Crystal record: La2BiSbO8 (I-4)

La2BiSbO8 was built from LaBiO4 (I41/a; itself a constructed crystal) by replacing 50% of the Bi by Sb in an ordered pattern.

Method
HSE06: hybrid DFT (VASP), gave the structure
r2SCAN: meta-GGA DFT (VASP), relaxed for itself
SevenNet-0: machine-learned potential, relaxed for itself

Computing times, on virtual CPUs of a shared AMD EPYC server
Method | k-points | One run
HSE06 (VASP) | 3×3×3 | 8.3 min on 16 CPUs
r2SCAN (VASP) | 6×6×6 | 3.4 min on 8 CPUs
mBEEF (VASP) | 6×6×6 | 5 min on 4 CPUs
r2SCAN0 (VASP) | 3×3×3 | 4.3 min on 16 CPUs
SevenNet-0 | n/a | under 1 s on 1 CPU
One run is the wall time to compute the 12-atom cell from scratch, at fixed geometry with those k-points, plus any analysis of its bands, orbitals and charges, which differs between methods. Semilocal runs correct the energies, forces and stresses of HSE06 (VASP) for a coarse k-mesh, and a single run's time leaves them out.

A machine-learned potential finds that this structure, once disturbed, distorts and gains at least 15 meV per atom. Spin-orbit coupling is left out of the properties listed below, though the crystal holds Bi and Sb. The HSE06 k-mesh is coarse, which can put its gap about 0.05 eV off.

Structure
The crystal is tetragonal (I-4). Its primitive cell in fractional coordinates:
a, b, c = 7.019, 7.019, 7.019 Å; α, β, γ = 134.13°, 134.13°, 66.89°
O 0.0992 0.0086 0.435
O 0.67 0.2373 0.0844
O 0.7627 0.8471 0.4328
O 0.9914 0.4264 0.0907
O 0.5736 0.6642 0.565
O 0.1529 0.5857 0.9156
O 0.4143 0.33 0.5672
O 0.3358 0.9008 0.9093
La 0.75 0.25 0.5
La 0 0 0
Sb 0.25 0.75 0.5
Bi 0.5 0.5 0

Properties
Property | HSE06 | r2SCAN | SevenNet-0
Band gap (eV) | 3.38 | 2.05 | n/a
Formation energy (eV/atom) | −2.226 | −2.391 | −2.178
Volume per atom (Å³) | 14.61 | 14.67 | 15.09
Harmonic-mean electron mass (m_e) | n/a | 0.654 | n/a

In HSE06 the gap is direct; the valence edge is mainly O p; the conduction edge is mainly O p and Bi s. r2SCAN0 typically makes a semiconductor's gap 0.7 eV too wide. The hybrid r2SCAN0 in the program VASP disagrees on the band gap, giving 4.43 eV.

Stability
At 0 K, SevenNet-0 finds it unstable against strain.